Relaxed surfaces of HfTiO4 (P2/c)

Miller indices refer to the conventional cell with roughly a = 4.7 Å, b = 5.6 Å, c = 5.1 Å, beta = 91.0°. A slab's termination, or an adsorbate's site, needn't be the most stable one. Unless it was free, the lattice is the bulk crystal's, which may come from another functional.

A (111) slab (8 Hf, 32 O and 8 Ti atoms), relaxed in r2SCAN+U:
48
Lattice="6.7728 0 0 3.1818 6.5832 0 0 0 26.2388" pbc="T T F"
O 3.042 1.074 7.599
O 3.808 5.708 7.825
O 5.891 1.511 7.874
O 7.633 5.129 8.354
Ti 4.1 2.19 8.526
O 5.402 3.809 8.617
Hf 5.69 5.914 8.604
Ti 9.22 6.361 8.724
Hf 7.246 2.962 8.857
O 2.572 3.111 9.323
O 0.766 1.002 9.628
O 4.422 0.923 9.836
O 2.738 5.619 10.589
O 5.594 5.796 10.609
O 7.178 3.528 10.809
Hf 2.424 3.77 11.346
Ti 0.891 0.362 11.417
O 4.414 3.156 11.49
Hf 4.202 0.94 11.846
O 2.274 1.613 11.777
Ti 5.762 4.362 11.913
O 6.224 1.152 12.35
O 7.355 5.627 12.578
O 4.476 5.567 12.801
O 2.297 3.768 13.438
O 6.191 3.708 13.661
O 4.139 1.6 13.888
Ti 7.783 4.974 14.326
Hf 6.162 1.813 14.393
O 1.317 1.139 14.461
O 9.132 6.18 14.748
Ti 2.7 2.39 14.822
Hf 4.349 5.566 14.893
O 6.367 5.807 15.429
O 7.952 3.539 15.63
O 4.035 3.717 15.65
O 5.942 1.83 16.403
O 2.825 1.75 16.61
O 4.2 6.224 16.916
Hf 6.299 6.373 17.382
Ti 4.326 2.975 17.515
Hf 7.855 3.422 17.635
O 8.144 5.527 17.622
Ti 6.264 0.563 17.713
O 5.912 4.206 17.885
O 4.473 1.242 18.364
O 2.965 3.628 18.414
O 7.321 1.679 18.64

A (11-1) slab (8 Hf, 32 O and 8 Ti atoms), relaxed in r2SCAN+U:
48
Lattice="7.1136 0 0 -3.362 6.493 0 0 0 26.1929" pbc="T T F"
O 5.089 3.24 7.534
O 2.774 1.064 7.956
O 0.654 2.945 7.961
O 6.145 0.683 8.459
Ti 1.041 1.3 8.54
Hf -0.735 4.304 8.573
Hf 4.428 1.859 8.731
O -2.359 5.679 8.781
Ti 2.933 5.37 9.206
O 0.964 5.394 9.387
O 3.141 3.488 9.546
O -1.243 3.16 10.08
O 1.278 1.517 10.389
O 3.991 1.233 10.779
O 2.918 5.829 10.99
Ti 0.885 5.984 11.332
Hf 2.667 2.83 11.428
O -0.954 5.504 11.464
O 0.983 3.938 11.783
Hf 0.835 0.207 11.896
Ti -0.896 3.477 11.905
O 4.283 3.64 12.337
O -0.618 1.71 12.466
O 2.135 1.468 12.956
O 1.227 6.237 13.237
O 3.98 5.995 13.727
O -0.921 4.065 13.855
Hf 5.889 1.005 14.297
Ti 4.258 4.228 14.288
O 2.379 3.767 14.41
O 4.316 2.201 14.728
Hf 0.695 4.875 14.764
Ti 2.477 1.721 14.861
O 0.444 1.876 15.203
O -0.629 6.472 15.414
O 2.084 6.188 15.804
O 4.605 4.545 16.113
O 0.221 4.217 16.647
O 2.398 2.311 16.806
Ti 0.429 2.335 16.987
O 5.721 2.026 17.412
Hf -1.066 5.846 17.462
Hf 4.097 3.401 17.62
O 0.579 0.529 17.733
Ti 2.321 6.405 17.653
O 3.95 0.148 18.237
O 2.708 4.76 18.232
O -1.727 4.465 18.659
